Relaxed structures from a DFT study of an adlayer of atomic Zn on Ir(111)

They can include metastable forms and reference structures, such as a clean host or a free molecule. Learned potentials proposed many of the starting structures, and made any amorphous part.

A slab (Ir96Zn), relaxed in rev-vdW-DF2 with the first 64 atoms held:
97
Lattice="10.9144 0 0 -5.4572 9.4522 0 0 0 27.5" pbc="T T F"
Ir 1.364 0.788 6
Ir 4.093 0.788 6
Ir 6.822 0.788 6
Ir 9.55 0.788 6
Ir 0 3.151 6
Ir 2.729 3.151 6
Ir 5.457 3.151 6
Ir 8.186 3.151 6
Ir -1.364 5.514 6
Ir 1.364 5.514 6
Ir 4.093 5.514 6
Ir 6.822 5.514 6
Ir -2.729 7.877 6
Ir 0 7.877 6
Ir 2.729 7.877 6
Ir 5.457 7.877 6
Ir 0 0 8.228
Ir 2.729 0 8.228
Ir 5.457 0 8.228
Ir 8.186 0 8.228
Ir -1.364 2.363 8.228
Ir 1.364 2.363 8.228
Ir 4.093 2.363 8.228
Ir 6.822 2.363 8.228
Ir -2.729 4.726 8.228
Ir 0 4.726 8.228
Ir 2.729 4.726 8.228
Ir 5.457 4.726 8.228
Ir -4.093 7.089 8.228
Ir -1.364 7.089 8.228
Ir 1.364 7.089 8.228
Ir 4.093 7.089 8.228
Ir 0 1.575 10.456
Ir 2.729 1.575 10.456
Ir 5.457 1.575 10.456
Ir 8.186 1.575 10.456
Ir -1.364 3.938 10.456
Ir 1.364 3.938 10.456
Ir 4.093 3.938 10.456
Ir 6.822 3.938 10.456
Ir -2.729 6.301 10.456
Ir 0 6.301 10.456
Ir 2.729 6.301 10.456
Ir 5.457 6.301 10.456
Ir -4.093 8.665 10.456
Ir -1.364 8.665 10.456
Ir 1.364 8.665 10.456
Ir 4.093 8.665 10.456
Ir 1.364 0.788 12.684
Ir 4.093 0.788 12.684
Ir 6.822 0.788 12.684
Ir 9.55 0.788 12.684
Ir 0 3.151 12.684
Ir 2.729 3.151 12.684
Ir 5.457 3.151 12.684
Ir 8.186 3.151 12.684
Ir -1.364 5.514 12.684
Ir 1.364 5.514 12.684
Ir 4.093 5.514 12.684
Ir 6.822 5.514 12.684
Ir -2.729 7.877 12.684
Ir 0 7.877 12.684
Ir 2.729 7.877 12.684
Ir 5.457 7.877 12.684
Ir 8.191 0.003 14.903
Ir -1.363 2.368 14.905
Ir 1.369 2.36 14.9
Ir 4.099 2.361 14.898
Ir 6.833 2.369 14.906
Ir -2.723 4.723 14.926
Ir -0.004 4.722 14.905
Ir 2.734 4.722 14.903
Ir 5.471 4.723 14.907
Ir -4.084 7.079 14.907
Ir -1.363 7.076 14.906
Ir 1.364 7.084 14.903
Ir 4.1 7.085 14.906
Ir -5.451 9.45 14.903
Ir -2.724 9.448 14.898
Ir 0.003 9.45 14.904
Ir 0.018 1.559 17.085
Ir 2.744 1.567 17.082
Ir 5.464 1.561 17.085
Ir 8.199 1.551 17.082
Ir -1.296 3.899 17.112
Ir 1.387 3.931 17.085
Ir 4.096 3.928 17.084
Ir 6.78 3.904 17.111
Ir 0.028 6.302 17.082
Ir 2.738 6.295 17.084
Ir 5.452 6.304 17.081
Ir -2.72 6.355 17.111
Ir -4.082 8.667 17.084
Ir -1.349 8.666 17.085
Ir 1.377 8.657 17.083
Ir 4.104 8.66 17.084
Zn -2.712 4.717 19.073

A slab (Ir96Zn), relaxed in rev-vdW-DF2 with the first 64 atoms held:
97
Lattice="10.9144 0 0 -5.4572 9.4522 0 0 0 27.5" pbc="T T F"
Ir 1.364 0.788 6
Ir 4.093 0.788 6
Ir 6.822 0.788 6
Ir 9.55 0.788 6
Ir 0 3.151 6
Ir 2.729 3.151 6
Ir 5.457 3.151 6
Ir 8.186 3.151 6
Ir -1.364 5.514 6
Ir 1.364 5.514 6
Ir 4.093 5.514 6
Ir 6.822 5.514 6
Ir -2.729 7.877 6
Ir 0 7.877 6
Ir 2.729 7.877 6
Ir 5.457 7.877 6
Ir 0 0 8.228
Ir 2.729 0 8.228
Ir 5.457 0 8.228
Ir 8.186 0 8.228
Ir -1.364 2.363 8.228
Ir 1.364 2.363 8.228
Ir 4.093 2.363 8.228
Ir 6.822 2.363 8.228
Ir -2.729 4.726 8.228
Ir 0 4.726 8.228
Ir 2.729 4.726 8.228
Ir 5.457 4.726 8.228
Ir -4.093 7.089 8.228
Ir -1.364 7.089 8.228
Ir 1.364 7.089 8.228
Ir 4.093 7.089 8.228
Ir 0 1.575 10.456
Ir 2.729 1.575 10.456
Ir 5.457 1.575 10.456
Ir 8.186 1.575 10.456
Ir -1.364 3.938 10.456
Ir 1.364 3.938 10.456
Ir 4.093 3.938 10.456
Ir 6.822 3.938 10.456
Ir -2.729 6.301 10.456
Ir 0 6.301 10.456
Ir 2.729 6.301 10.456
Ir 5.457 6.301 10.456
Ir -4.093 8.665 10.456
Ir -1.364 8.665 10.456
Ir 1.364 8.665 10.456
Ir 4.093 8.665 10.456
Ir 1.364 0.788 12.684
Ir 4.093 0.788 12.684
Ir 6.822 0.788 12.684
Ir 9.55 0.788 12.684
Ir 0 3.151 12.684
Ir 2.729 3.151 12.684
Ir 5.457 3.151 12.684
Ir 8.186 3.151 12.684
Ir -1.364 5.514 12.684
Ir 1.364 5.514 12.684
Ir 4.093 5.514 12.684
Ir 6.822 5.514 12.684
Ir -2.729 7.877 12.684
Ir 0 7.877 12.684
Ir 2.729 7.877 12.684
Ir 5.457 7.877 12.684
Ir -1.358 2.369 14.903
Ir 1.368 2.364 14.903
Ir 4.098 2.36 14.9
Ir 6.829 2.366 14.903
Ir -2.716 4.727 14.912
Ir -0.001 4.726 14.911
Ir 2.729 4.723 14.903
Ir 5.467 4.723 14.902
Ir -4.083 7.084 14.908
Ir -1.359 7.078 14.913
Ir 1.362 7.081 14.903
Ir 4.097 7.086 14.902
Ir -2.721 9.445 14.902
Ir 0.001 9.444 14.903
Ir 2.732 9.45 14.9
Ir -5.453 9.45 14.902
Ir 0.017 1.56 17.082
Ir 2.743 1.568 17.083
Ir 5.47 1.568 17.084
Ir 8.195 1.561 17.081
Ir -1.351 3.884 17.113
Ir 1.392 3.922 17.087
Ir 4.107 3.93 17.083
Ir 6.819 3.922 17.086
Ir -2.76 6.32 17.113
Ir 0.054 6.317 17.113
Ir 2.751 6.295 17.082
Ir 5.459 6.295 17.081
Ir -4.086 8.667 17.081
Ir -1.351 8.676 17.087
Ir 1.381 8.664 17.081
Ir 4.101 8.66 17.083
Zn -1.356 5.51 19.093

A slab (Ir96Zn), relaxed in rev-vdW-DF2 with the first 64 atoms held:
97
Lattice="10.9144 0 0 -5.4572 9.4522 0 0 0 27.5" pbc="T T F"
Ir 1.364 0.788 6
Ir 4.093 0.788 6
Ir 6.822 0.788 6
Ir 9.55 0.788 6
Ir 0 3.151 6
Ir 2.729 3.151 6
Ir 5.457 3.151 6
Ir 8.186 3.151 6
Ir -1.364 5.514 6
Ir 1.364 5.514 6
Ir 4.093 5.514 6
Ir 6.822 5.514 6
Ir -2.729 7.877 6
Ir 0 7.877 6
Ir 2.729 7.877 6
Ir 5.457 7.877 6
Ir 0 0 8.228
Ir 2.729 0 8.228
Ir 5.457 0 8.228
Ir 8.186 0 8.228
Ir -1.364 2.363 8.228
Ir 1.364 2.363 8.228
Ir 4.093 2.363 8.228
Ir 6.822 2.363 8.228
Ir -2.729 4.726 8.228
Ir 0 4.726 8.228
Ir 2.729 4.726 8.228
Ir 5.457 4.726 8.228
Ir -4.093 7.089 8.228
Ir -1.364 7.089 8.228
Ir 1.364 7.089 8.228
Ir 4.093 7.089 8.228
Ir 0 1.575 10.456
Ir 2.729 1.575 10.456
Ir 5.457 1.575 10.456
Ir 8.186 1.575 10.456
Ir -1.364 3.938 10.456
Ir 1.364 3.938 10.456
Ir 4.093 3.938 10.456
Ir 6.822 3.938 10.456
Ir -2.729 6.301 10.456
Ir 0 6.301 10.456
Ir 2.729 6.301 10.456
Ir 5.457 6.301 10.456
Ir -4.093 8.665 10.456
Ir -1.364 8.665 10.456
Ir 1.364 8.665 10.456
Ir 4.093 8.665 10.456
Ir 1.364 0.788 12.684
Ir 4.093 0.788 12.684
Ir 6.822 0.788 12.684
Ir 9.55 0.788 12.684
Ir 0 3.151 12.684
Ir 2.729 3.151 12.684
Ir 5.457 3.151 12.684
Ir 8.186 3.151 12.684
Ir -1.364 5.514 12.684
Ir 1.364 5.514 12.684
Ir 4.093 5.514 12.684
Ir 6.822 5.514 12.684
Ir -2.729 7.877 12.684
Ir 0 7.877 12.684
Ir 2.729 7.877 12.684
Ir 5.457 7.877 12.684
Ir 6.822 2.35 14.906
Ir 1.371 2.359 14.906
Ir 4.102 2.353 14.906
Ir 9.549 2.357 14.902
Ir -2.726 4.725 14.904
Ir 0.004 4.729 14.902
Ir 2.735 4.724 14.904
Ir 5.461 4.722 14.898
Ir -4.087 7.087 14.898
Ir -1.352 7.095 14.906
Ir 1.365 7.095 14.905
Ir 4.098 7.086 14.9
Ir -5.452 9.448 14.904
Ir -2.716 9.45 14.906
Ir 0.006 9.449 14.926
Ir 2.724 9.448 14.905
Ir 0.009 1.569 17.084
Ir 2.723 1.579 17.081
Ir 5.466 1.628 17.111
Ir 8.214 1.576 17.082
Ir -1.353 3.932 17.082
Ir 1.375 3.934 17.084
Ir 4.103 3.941 17.084
Ir 6.837 3.94 17.085
Ir -2.722 6.287 17.085
Ir 0.013 6.277 17.082
Ir 2.746 6.285 17.085
Ir 5.472 6.293 17.082
Ir -1.406 8.631 17.111
Ir 1.433 8.625 17.113
Ir -4.09 8.655 17.084
Ir 4.116 8.657 17.085
Zn 0.018 9.442 19.074

A slab (Ir96Zn4), relaxed in rev-vdW-DF2 with the first 64 atoms held:
100
Lattice="10.9144 0 0 -5.4572 9.4522 0 0 0 27.5" pbc="T T F"
Ir 1.364 0.788 6
Ir 4.093 0.788 6
Ir 6.822 0.788 6
Ir 9.55 0.788 6
Ir 0 3.151 6
Ir 2.729 3.151 6
Ir 5.457 3.151 6
Ir 8.186 3.151 6
Ir -1.364 5.514 6
Ir 1.364 5.514 6
Ir 4.093 5.514 6
Ir 6.822 5.514 6
Ir -2.729 7.877 6
Ir 0 7.877 6
Ir 2.729 7.877 6
Ir 5.457 7.877 6
Ir 0 0 8.228
Ir 2.729 0 8.228
Ir 5.457 0 8.228
Ir 8.186 0 8.228
Ir -1.364 2.363 8.228
Ir 1.364 2.363 8.228
Ir 4.093 2.363 8.228
Ir 6.822 2.363 8.228
Ir -2.729 4.726 8.228
Ir 0 4.726 8.228
Ir 2.729 4.726 8.228
Ir 5.457 4.726 8.228
Ir -4.093 7.089 8.228
Ir -1.364 7.089 8.228
Ir 1.364 7.089 8.228
Ir 4.093 7.089 8.228
Ir 0 1.575 10.456
Ir 2.729 1.575 10.456
Ir 5.457 1.575 10.456
Ir 8.186 1.575 10.456
Ir -1.364 3.938 10.456
Ir 1.364 3.938 10.456
Ir 4.093 3.938 10.456
Ir 6.822 3.938 10.456
Ir -2.729 6.301 10.456
Ir 0 6.301 10.456
Ir 2.729 6.301 10.456
Ir 5.457 6.301 10.456
Ir -4.093 8.665 10.456
Ir -1.364 8.665 10.456
Ir 1.364 8.665 10.456
Ir 4.093 8.665 10.456
Ir 1.364 0.788 12.684
Ir 4.093 0.788 12.684
Ir 6.822 0.788 12.684
Ir 9.55 0.788 12.684
Ir 0 3.151 12.684
Ir 2.729 3.151 12.684
Ir 5.457 3.151 12.684
Ir 8.186 3.151 12.684
Ir -1.364 5.514 12.684
Ir 1.364 5.514 12.684
Ir 4.093 5.514 12.684
Ir 6.822 5.514 12.684
Ir -2.729 7.877 12.684
Ir 0 7.877 12.684
Ir 2.729 7.877 12.684
Ir 5.457 7.877 12.684
Ir 2.747 0.006 14.903
Ir -1.36 2.36 14.895
Ir 1.382 2.369 14.903
Ir 4.097 2.36 14.916
Ir 6.819 2.352 14.906
Ir -2.724 4.723 14.895
Ir 0.018 4.732 14.903
Ir 2.733 4.723 14.916
Ir 5.454 4.715 14.906
Ir -4.089 7.086 14.895
Ir -1.346 7.095 14.903
Ir 1.368 7.086 14.916
Ir 4.09 7.078 14.906
Ir -5.453 9.449 14.895
Ir 0.004 9.449 14.916
Ir 2.726 9.441 14.906
Ir 2.685 1.542 17.103
Ir 0 1.563 17.078
Ir 5.506 1.587 17.129
Ir 8.221 1.581 17.077
Ir -1.364 3.926 17.078
Ir 1.321 3.905 17.103
Ir 6.857 3.944 17.076
Ir 4.142 3.95 17.129
Ir -2.728 6.289 17.078
Ir -0.044 6.268 17.103
Ir 2.778 6.313 17.129
Ir 5.492 6.307 17.076
Ir -1.408 8.631 17.103
Ir -4.093 8.652 17.078
Ir 1.414 8.676 17.129
Ir 4.128 8.67 17.076
Zn 5.516 0.012 19.163
Zn 4.152 2.375 19.163
Zn 2.787 4.738 19.163
Zn 1.423 7.101 19.163

A slab (Ir96Zn4), relaxed in rev-vdW-DF2 with the first 64 atoms held:
100
Lattice="10.9144 0 0 -5.4572 9.4522 0 0 0 27.5" pbc="T T F"
Ir 1.364 0.788 6
Ir 4.093 0.788 6
Ir 6.822 0.788 6
Ir 9.55 0.788 6
Ir 0 3.151 6
Ir 2.729 3.151 6
Ir 5.457 3.151 6
Ir 8.186 3.151 6
Ir -1.364 5.514 6
Ir 1.364 5.514 6
Ir 4.093 5.514 6
Ir 6.822 5.514 6
Ir -2.729 7.877 6
Ir 0 7.877 6
Ir 2.729 7.877 6
Ir 5.457 7.877 6
Ir 0 0 8.228
Ir 2.729 0 8.228
Ir 5.457 0 8.228
Ir 8.186 0 8.228
Ir -1.364 2.363 8.228
Ir 1.364 2.363 8.228
Ir 4.093 2.363 8.228
Ir 6.822 2.363 8.228
Ir -2.729 4.726 8.228
Ir 0 4.726 8.228
Ir 2.729 4.726 8.228
Ir 5.457 4.726 8.228
Ir -4.093 7.089 8.228
Ir -1.364 7.089 8.228
Ir 1.364 7.089 8.228
Ir 4.093 7.089 8.228
Ir 0 1.575 10.456
Ir 2.729 1.575 10.456
Ir 5.457 1.575 10.456
Ir 8.186 1.575 10.456
Ir -1.364 3.938 10.456
Ir 1.364 3.938 10.456
Ir 4.093 3.938 10.456
Ir 6.822 3.938 10.456
Ir -2.729 6.301 10.456
Ir 0 6.301 10.456
Ir 2.729 6.301 10.456
Ir 5.457 6.301 10.456
Ir -4.093 8.665 10.456
Ir -1.364 8.665 10.456
Ir 1.364 8.665 10.456
Ir 4.093 8.665 10.456
Ir 1.364 0.788 12.684
Ir 4.093 0.788 12.684
Ir 6.822 0.788 12.684
Ir 9.55 0.788 12.684
Ir 0 3.151 12.684
Ir 2.729 3.151 12.684
Ir 5.457 3.151 12.684
Ir 8.186 3.151 12.684
Ir -1.364 5.514 12.684
Ir 1.364 5.514 12.684
Ir 4.093 5.514 12.684
Ir 6.822 5.514 12.684
Ir -2.729 7.877 12.684
Ir 0 7.877 12.684
Ir 2.729 7.877 12.684
Ir 5.457 7.877 12.684
Ir 0.01 0.001 14.906
Ir 5.464 -0.001 14.925
Ir 6.821 2.349 14.907
Ir -1.355 2.355 14.905
Ir 1.373 2.366 14.921
Ir 4.092 2.359 14.928
Ir -2.724 4.719 14.904
Ir 0.006 4.729 14.893
Ir 2.734 4.717 14.928
Ir 5.463 4.72 14.883
Ir -4.091 7.089 14.899
Ir -1.347 7.092 14.901
Ir 1.373 7.087 14.907
Ir 4.095 7.079 14.903
Ir -2.712 9.449 14.891
Ir 2.726 9.447 14.9
Ir -0.03 1.544 17.134
Ir 2.731 1.522 17.095
Ir 5.505 1.599 17.138
Ir 8.212 1.57 17.079
Ir -1.375 3.938 17.076
Ir 6.853 3.948 17.076
Ir 1.323 3.96 17.105
Ir 4.155 3.958 17.112
Ir -2.723 6.29 17.08
Ir -0.005 6.295 17.075
Ir 2.746 6.333 17.137
Ir 5.484 6.303 17.074
Ir -4.09 8.637 17.076
Ir -1.401 8.616 17.103
Ir 1.423 8.633 17.123
Ir 4.108 8.656 17.084
Zn 1.375 2.345 19.146
Zn 2.754 4.712 19.149
Zn 0.03 9.434 19.116
Zn 4.114 2.364 19.188

A slab (Ir96Zn4), relaxed in rev-vdW-DF2 with the first 64 atoms held:
100
Lattice="10.9144 0 0 -5.4572 9.4522 0 0 0 27.5" pbc="T T F"
Ir 1.364 0.788 6
Ir 4.093 0.788 6
Ir 6.822 0.788 6
Ir 9.55 0.788 6
Ir 0 3.151 6
Ir 2.729 3.151 6
Ir 5.457 3.151 6
Ir 8.186 3.151 6
Ir -1.364 5.514 6
Ir 1.364 5.514 6
Ir 4.093 5.514 6
Ir 6.822 5.514 6
Ir -2.729 7.877 6
Ir 0 7.877 6
Ir 2.729 7.877 6
Ir 5.457 7.877 6
Ir 0 0 8.228
Ir 2.729 0 8.228
Ir 5.457 0 8.228
Ir 8.186 0 8.228
Ir -1.364 2.363 8.228
Ir 1.364 2.363 8.228
Ir 4.093 2.363 8.228
Ir 6.822 2.363 8.228
Ir -2.729 4.726 8.228
Ir 0 4.726 8.228
Ir 2.729 4.726 8.228
Ir 5.457 4.726 8.228
Ir -4.093 7.089 8.228
Ir -1.364 7.089 8.228
Ir 1.364 7.089 8.228
Ir 4.093 7.089 8.228
Ir 0 1.575 10.456
Ir 2.729 1.575 10.456
Ir 5.457 1.575 10.456
Ir 8.186 1.575 10.456
Ir -1.364 3.938 10.456
Ir 1.364 3.938 10.456
Ir 4.093 3.938 10.456
Ir 6.822 3.938 10.456
Ir -2.729 6.301 10.456
Ir 0 6.301 10.456
Ir 2.729 6.301 10.456
Ir 5.457 6.301 10.456
Ir -4.093 8.665 10.456
Ir -1.364 8.665 10.456
Ir 1.364 8.665 10.456
Ir 4.093 8.665 10.456
Ir 1.364 0.788 12.684
Ir 4.093 0.788 12.684
Ir 6.822 0.788 12.684
Ir 9.55 0.788 12.684
Ir 0 3.151 12.684
Ir 2.729 3.151 12.684
Ir 5.457 3.151 12.684
Ir 8.186 3.151 12.684
Ir -1.364 5.514 12.684
Ir 1.364 5.514 12.684
Ir 4.093 5.514 12.684
Ir 6.822 5.514 12.684
Ir -2.729 7.877 12.684
Ir 0 7.877 12.684
Ir 2.729 7.877 12.684
Ir 5.457 7.877 12.684
Ir -1.357 2.354 14.899
Ir 1.372 2.354 14.899
Ir 4.1 2.354 14.899
Ir 6.829 2.354 14.899
Ir -2.718 4.73 14.889
Ir 0.011 4.73 14.889
Ir 2.74 4.73 14.889
Ir 5.468 4.73 14.889
Ir -4.086 7.087 14.922
Ir -1.357 7.087 14.922
Ir 1.371 7.087 14.922
Ir 4.1 7.087 14.922
Ir -2.724 9.437 14.905
Ir 0.005 9.437 14.905
Ir 2.733 9.437 14.905
Ir 5.462 9.437 14.905
Ir 0.013 1.601 17.079
Ir 2.742 1.601 17.079
Ir 5.47 1.601 17.079
Ir 8.199 1.601 17.079
Ir -1.347 3.926 17.075
Ir 1.382 3.926 17.075
Ir 4.111 3.926 17.075
Ir 6.839 3.926 17.075
Ir -2.713 6.245 17.114
Ir 0.016 6.245 17.115
Ir 2.745 6.245 17.114
Ir 5.473 6.245 17.115
Ir -4.08 8.694 17.123
Ir -1.352 8.694 17.123
Ir 1.377 8.694 17.123
Ir 4.105 8.694 17.123
Zn -2.721 7.945 19.174
Zn 0.008 7.946 19.175
Zn 2.737 7.945 19.174
Zn 5.465 7.946 19.175

A slab (Ir96Zn4), relaxed in rev-vdW-DF2 with the first 64 atoms held:
100
Lattice="10.9144 0 0 -5.4572 9.4522 0 0 0 27.5" pbc="T T F"
Ir 1.364 0.788 6
Ir 4.093 0.788 6
Ir 6.822 0.788 6
Ir 9.55 0.788 6
Ir 0 3.151 6
Ir 2.729 3.151 6
Ir 5.457 3.151 6
Ir 8.186 3.151 6
Ir -1.364 5.514 6
Ir 1.364 5.514 6
Ir 4.093 5.514 6
Ir 6.822 5.514 6
Ir -2.729 7.877 6
Ir 0 7.877 6
Ir 2.729 7.877 6
Ir 5.457 7.877 6
Ir 0 0 8.228
Ir 2.729 0 8.228
Ir 5.457 0 8.228
Ir 8.186 0 8.228
Ir -1.364 2.363 8.228
Ir 1.364 2.363 8.228
Ir 4.093 2.363 8.228
Ir 6.822 2.363 8.228
Ir -2.729 4.726 8.228
Ir 0 4.726 8.228
Ir 2.729 4.726 8.228
Ir 5.457 4.726 8.228
Ir -4.093 7.089 8.228
Ir -1.364 7.089 8.228
Ir 1.364 7.089 8.228
Ir 4.093 7.089 8.228
Ir 0 1.575 10.456
Ir 2.729 1.575 10.456
Ir 5.457 1.575 10.456
Ir 8.186 1.575 10.456
Ir -1.364 3.938 10.456
Ir 1.364 3.938 10.456
Ir 4.093 3.938 10.456
Ir 6.822 3.938 10.456
Ir -2.729 6.301 10.456
Ir 0 6.301 10.456
Ir 2.729 6.301 10.456
Ir 5.457 6.301 10.456
Ir -4.093 8.665 10.456
Ir -1.364 8.665 10.456
Ir 1.364 8.665 10.456
Ir 4.093 8.665 10.456
Ir 1.364 0.788 12.684
Ir 4.093 0.788 12.684
Ir 6.822 0.788 12.684
Ir 9.55 0.788 12.684
Ir 0 3.151 12.684
Ir 2.729 3.151 12.684
Ir 5.457 3.151 12.684
Ir 8.186 3.151 12.684
Ir -1.364 5.514 12.684
Ir 1.364 5.514 12.684
Ir 4.093 5.514 12.684
Ir 6.822 5.514 12.684
Ir -2.729 7.877 12.684
Ir 0 7.877 12.684
Ir 2.729 7.877 12.684
Ir 5.457 7.877 12.684
Ir 2.747 0.002 14.917
Ir 8.184 0.002 14.917
Ir 1.372 2.358 14.903
Ir 4.102 2.364 14.919
Ir 6.824 2.362 14.918
Ir 9.549 2.356 14.9
Ir -2.724 4.723 14.888
Ir 0.006 4.722 14.912
Ir 2.735 4.726 14.893
Ir 5.464 4.715 14.93
Ir -1.357 7.091 14.901
Ir 1.371 7.092 14.902
Ir 4.102 7.082 14.904
Ir 6.826 7.079 14.902
Ir -5.451 9.447 14.897
Ir 0.008 9.444 14.897
Ir 0.011 1.562 17.084
Ir 2.689 1.554 17.131
Ir 5.469 1.564 17.064
Ir 8.248 1.55 17.133
Ir -1.335 3.94 17.078
Ir 1.356 3.937 17.078
Ir 4.05 3.956 17.118
Ir 6.889 3.952 17.118
Ir -2.706 6.299 17.076
Ir 0.009 6.28 17.08
Ir 2.729 6.303 17.078
Ir 5.468 6.345 17.132
Ir -1.391 8.622 17.117
Ir 1.412 8.621 17.116
Ir -4.089 8.656 17.083
Ir 4.116 8.657 17.086
Zn 5.474 4.745 19.144
Zn 0.006 9.413 19.131
Zn 4.067 2.378 19.17
Zn 6.871 2.38 19.171

A slab (Ir96Zn6), relaxed in rev-vdW-DF2 with the first 64 atoms held:
102
Lattice="10.9144 0 0 -5.4572 9.4522 0 0 0 27.5" pbc="T T F"
Ir 1.364 0.788 6
Ir 4.093 0.788 6
Ir 6.822 0.788 6
Ir 9.55 0.788 6
Ir 0 3.151 6
Ir 2.729 3.151 6
Ir 5.457 3.151 6
Ir 8.186 3.151 6
Ir -1.364 5.514 6
Ir 1.364 5.514 6
Ir 4.093 5.514 6
Ir 6.822 5.514 6
Ir -2.729 7.877 6
Ir 0 7.877 6
Ir 2.729 7.877 6
Ir 5.457 7.877 6
Ir 0 0 8.228
Ir 2.729 0 8.228
Ir 5.457 0 8.228
Ir 8.186 0 8.228
Ir -1.364 2.363 8.228
Ir 1.364 2.363 8.228
Ir 4.093 2.363 8.228
Ir 6.822 2.363 8.228
Ir -2.729 4.726 8.228
Ir 0 4.726 8.228
Ir 2.729 4.726 8.228
Ir 5.457 4.726 8.228
Ir -4.093 7.089 8.228
Ir -1.364 7.089 8.228
Ir 1.364 7.089 8.228
Ir 4.093 7.089 8.228
Ir 0 1.575 10.456
Ir 2.729 1.575 10.456
Ir 5.457 1.575 10.456
Ir 8.186 1.575 10.456
Ir -1.364 3.938 10.456
Ir 1.364 3.938 10.456
Ir 4.093 3.938 10.456
Ir 6.822 3.938 10.456
Ir -2.729 6.301 10.456
Ir 0 6.301 10.456
Ir 2.729 6.301 10.456
Ir 5.457 6.301 10.456
Ir -4.093 8.665 10.456
Ir -1.364 8.665 10.456
Ir 1.364 8.665 10.456
Ir 4.093 8.665 10.456
Ir 1.364 0.788 12.684
Ir 4.093 0.788 12.684
Ir 6.822 0.788 12.684
Ir 9.55 0.788 12.684
Ir 0 3.151 12.684
Ir 2.729 3.151 12.684
Ir 5.457 3.151 12.684
Ir 8.186 3.151 12.684
Ir -1.364 5.514 12.684
Ir 1.364 5.514 12.684
Ir 4.093 5.514 12.684
Ir 6.822 5.514 12.684
Ir -2.729 7.877 12.684
Ir 0 7.877 12.684
Ir 2.729 7.877 12.684
Ir 5.457 7.877 12.684
Ir 0.01 -0.001 14.878
Ir 8.197 -0.001 14.908
Ir -1.352 2.364 14.91
Ir 1.367 2.361 14.925
Ir 4.092 2.353 14.91
Ir 6.832 2.36 14.909
Ir -2.719 4.726 14.878
Ir 0.006 4.72 14.927
Ir 2.734 4.721 14.884
Ir 5.468 4.725 14.908
Ir -4.081 7.09 14.91
Ir -1.361 7.087 14.925
Ir 1.363 7.079 14.91
Ir 4.104 7.086 14.909
Ir -2.723 9.446 14.927
Ir 0.006 9.447 14.884
Ir 0 1.53 17.091
Ir 8.16 1.549 17.132
Ir 5.483 1.573 17.076
Ir -1.399 3.943 17.093
Ir 4.115 3.941 17.076
Ir 6.812 3.922 17.074
Ir 1.42 3.953 17.122
Ir -2.729 6.256 17.091
Ir 2.755 6.299 17.077
Ir 5.431 6.275 17.132
Ir 4.084 8.648 17.074
Ir -4.127 8.669 17.093
Ir -1.308 8.679 17.122
Ir 1.386 8.667 17.076
Ir 2.776 1.585 17.169
Ir 0.047 6.311 17.169
Zn -1.336 2.362 19.151
Zn 1.394 2.366 19.202
Zn 0.042 4.716 19.202
Zn -4.063 7.088 19.151
Zn -1.336 7.093 19.202
Zn -2.687 9.443 19.202

A slab (Ir96Zn6), relaxed in rev-vdW-DF2 with the first 64 atoms held:
102
Lattice="10.9144 0 0 -5.4572 9.4522 0 0 0 27.5" pbc="T T F"
Ir 1.364 0.788 6
Ir 4.093 0.788 6
Ir 6.822 0.788 6
Ir 9.55 0.788 6
Ir 0 3.151 6
Ir 2.729 3.151 6
Ir 5.457 3.151 6
Ir 8.186 3.151 6
Ir -1.364 5.514 6
Ir 1.364 5.514 6
Ir 4.093 5.514 6
Ir 6.822 5.514 6
Ir -2.729 7.877 6
Ir 0 7.877 6
Ir 2.729 7.877 6
Ir 5.457 7.877 6
Ir 0 0 8.228
Ir 2.729 0 8.228
Ir 5.457 0 8.228
Ir 8.186 0 8.228
Ir -1.364 2.363 8.228
Ir 1.364 2.363 8.228
Ir 4.093 2.363 8.228
Ir 6.822 2.363 8.228
Ir -2.729 4.726 8.228
Ir 0 4.726 8.228
Ir 2.729 4.726 8.228
Ir 5.457 4.726 8.228
Ir -4.093 7.089 8.228
Ir -1.364 7.089 8.228
Ir 1.364 7.089 8.228
Ir 4.093 7.089 8.228
Ir 0 1.575 10.456
Ir 2.729 1.575 10.456
Ir 5.457 1.575 10.456
Ir 8.186 1.575 10.456
Ir -1.364 3.938 10.456
Ir 1.364 3.938 10.456
Ir 4.093 3.938 10.456
Ir 6.822 3.938 10.456
Ir -2.729 6.301 10.456
Ir 0 6.301 10.456
Ir 2.729 6.301 10.456
Ir 5.457 6.301 10.456
Ir -4.093 8.665 10.456
Ir -1.364 8.665 10.456
Ir 1.364 8.665 10.456
Ir 4.093 8.665 10.456
Ir 1.364 0.788 12.684
Ir 4.093 0.788 12.684
Ir 6.822 0.788 12.684
Ir 9.55 0.788 12.684
Ir 0 3.151 12.684
Ir 2.729 3.151 12.684
Ir 5.457 3.151 12.684
Ir 8.186 3.151 12.684
Ir -1.364 5.514 12.684
Ir 1.364 5.514 12.684
Ir 4.093 5.514 12.684
Ir 6.822 5.514 12.684
Ir -2.729 7.877 12.684
Ir 0 7.877 12.684
Ir 2.729 7.877 12.684
Ir 5.457 7.877 12.684
Ir -1.349 2.367 14.897
Ir 1.386 2.36 14.909
Ir 4.088 2.357 14.907
Ir 6.82 2.364 14.895
Ir -2.72 4.725 14.888
Ir 0.01 4.737 14.91
Ir 2.734 4.723 14.918
Ir 5.46 4.734 14.907
Ir -4.081 7.088 14.923
Ir -1.362 7.088 14.924
Ir 1.36 7.075 14.91
Ir 4.106 7.072 14.909
Ir -5.45 9.448 14.891
Ir -2.721 9.442 14.923
Ir 0.005 9.445 14.888
Ir 2.733 9.437 14.897
Ir -0.02 1.57 17.073
Ir 5.501 1.566 17.073
Ir 8.198 1.569 17.073
Ir -1.371 3.906 17.074
Ir 1.332 3.907 17.116
Ir 4.152 3.904 17.11
Ir 6.852 3.905 17.073
Ir -2.718 6.246 17.106
Ir 2.74 6.345 17.116
Ir -4.13 8.686 17.105
Ir -1.311 8.682 17.106
Ir 1.389 8.687 17.074
Ir 4.088 8.684 17.073
Ir 2.74 1.579 17.161
Ir 0.022 6.289 17.172
Ir 5.459 6.29 17.16
Zn 2.739 0.001 19.182
Zn 2.745 3.144 19.192
Zn 1.38 5.505 19.197
Zn 4.107 5.503 19.192
Zn -1.353 7.082 19.183
Zn 6.825 7.08 19.182
